Relaxed surfaces of HfFe3 (P63/mmc)

Miller indices refer to the conventional cell with roughly a = 4.9 Å, c = 15.9 Å. A slab's termination, or an adsorbate's site, needn't be the most stable one. Unless it was free, the lattice is the bulk crystal's, which may come from another functional.

A (10-10) slab with C added as an adsorbate (1 C, 36 Fe and 12 Hf atoms, net moment 71.8 μB), relaxed in RPBE with the first 24 atoms held:
49
Lattice="4.9526 0 0 0 15.9904 0 0 0 22.1713" pbc="T T F"
Fe 0 3.998 6.241
Hf 0 8.654 6.316
Fe 2.476 10.192 6.3
Fe 2.476 13.794 6.3
Hf 0 15.332 6.316
Hf 0 11.993 6.636
Fe 1.189 1.953 6.955
Fe 3.763 1.953 6.955
Fe 1.189 6.042 6.955
Fe 3.763 6.042 6.955
Fe 2.476 3.998 7.496
Fe 2.476 8.045 7.599
Fe 2.476 15.941 7.599
Fe 2.476 11.993 7.853
Fe 1.22 9.964 8.453
Fe 3.733 9.964 8.453
Fe 1.22 14.022 8.453
Fe 3.733 14.022 8.453
Hf 0 3.998 9.015
Hf 0 0.596 9.11
Fe 2.476 1.971 9.064
Fe 2.476 6.024 9.064
Hf 0 7.399 9.11
Fe 0 11.993 9.255
Fe 2.476 3.998 10.422
Hf 2.476 8.584 10.565
Fe 0 9.971 10.605
Fe 0 14.014 10.605
Hf 2.476 15.401 10.565
Hf 2.476 11.993 10.662
Fe 1.254 1.965 11.229
Fe 3.698 1.965 11.229
Fe 1.254 6.03 11.229
Fe 3.698 6.03 11.229
Fe 0 3.998 11.724
Fe 0 0.044 12.074
Fe 0 7.951 12.074
Fe 0 11.993 12.176
Fe 1.289 9.947 12.716
Fe 3.664 9.947 12.716
Fe 1.289 14.039 12.716
Fe 3.664 14.039 12.716
Hf 2.476 3.998 13.133
Hf 2.476 0.642 13.38
Fe 0 2.156 13.397
Fe 0 5.839 13.397
Hf 2.476 7.353 13.38
Fe 2.476 11.993 13.435
C 0 3.998 13.717

A (10-10) slab with O added as an adsorbate (36 Fe, 12 Hf and 1 O atoms, net moment 73.3 μB), relaxed in RPBE with the first 24 atoms held:
49
Lattice="4.9526 0 0 0 15.9904 0 0 0 22.1713" pbc="T T F"
Fe 0 3.998 6.241
Hf 0 8.654 6.316
Fe 2.476 10.192 6.3
Fe 2.476 13.794 6.3
Hf 0 15.332 6.316
Hf 0 11.993 6.636
Fe 1.189 1.953 6.955
Fe 3.763 1.953 6.955
Fe 1.189 6.042 6.955
Fe 3.763 6.042 6.955
Fe 2.476 3.998 7.496
Fe 2.476 8.045 7.599
Fe 2.476 15.941 7.599
Fe 2.476 11.993 7.853
Fe 1.22 9.964 8.453
Fe 3.733 9.964 8.453
Fe 1.22 14.022 8.453
Fe 3.733 14.022 8.453
Hf 0 3.998 9.015
Hf 0 0.596 9.11
Fe 2.476 1.971 9.064
Fe 2.476 6.024 9.064
Hf 0 7.399 9.11
Fe 0 11.993 9.255
Fe 2.467 3.993 10.434
Hf 2.481 8.587 10.578
Fe 0.009 9.973 10.612
Fe 4.952 14.018 10.604
Hf 2.474 15.393 10.559
Hf 2.48 11.995 10.661
Fe 1.248 1.969 11.224
Fe 3.676 1.96 11.217
Fe 1.238 6.025 11.17
Fe 3.684 6.029 11.262
Fe 4.914 3.979 11.81
Fe 4.946 0.044 12.062
Fe 0.012 7.963 12.057
Fe 0.007 12 12.166
Fe 1.301 9.949 12.735
Fe 3.681 9.962 12.726
Fe 1.287 14.043 12.719
Fe 3.664 14.04 12.717
Hf 2.408 4.063 13.147
Fe 4.91 2.178 13.349
Fe 0.063 5.808 13.34
Hf 2.46 0.648 13.354
Hf 2.488 7.301 13.407
Fe 2.477 12.004 13.436
O 1.788 5.627 14.37

A (10-10) slab (36 Fe and 12 Hf atoms, net moment 72.8 μB), relaxed in RPBE with the first 24 atoms held:
48
Lattice="4.9526 0 0 0 15.9904 0 0 0 22.1713" pbc="T T F"
Fe 0 3.998 6.241
Hf 0 8.654 6.316
Fe 2.476 10.192 6.3
Fe 2.476 13.794 6.3
Hf 0 15.332 6.316
Hf 0 11.993 6.636
Fe 1.189 1.953 6.955
Fe 3.763 1.953 6.955
Fe 1.189 6.042 6.955
Fe 3.763 6.042 6.955
Fe 2.476 3.998 7.496
Fe 2.476 8.045 7.599
Fe 2.476 15.941 7.599
Fe 2.476 11.993 7.853
Fe 1.22 9.964 8.453
Fe 3.733 9.964 8.453
Fe 1.22 14.022 8.453
Fe 3.733 14.022 8.453
Hf 0 3.998 9.015
Hf 0 0.596 9.11
Fe 2.476 1.971 9.064
Fe 2.476 6.024 9.064
Hf 0 7.399 9.11
Fe 0 11.993 9.255
Fe 2.474 3.997 10.417
Hf 2.476 8.592 10.563
Fe 0.001 9.966 10.608
Fe 0 14.02 10.608
Hf 2.476 15.393 10.562
Hf 2.477 11.993 10.658
Fe 1.257 1.968 11.218
Fe 3.695 1.968 11.219
Fe 1.257 6.027 11.217
Fe 3.695 6.028 11.218
Fe 4.951 3.999 11.814
Fe 0 0.053 12.071
Fe 0.001 7.944 12.072
Fe 0.001 11.993 12.173
Fe 1.288 9.946 12.717
Fe 3.667 9.948 12.719
Fe 1.286 14.039 12.718
Fe 3.666 14.039 12.717
Hf 2.475 3.994 13.033
Hf 2.475 0.656 13.356
Fe 4.947 2.204 13.369
Fe 0.006 5.795 13.37
Hf 2.477 7.335 13.357
Fe 2.476 11.993 13.431
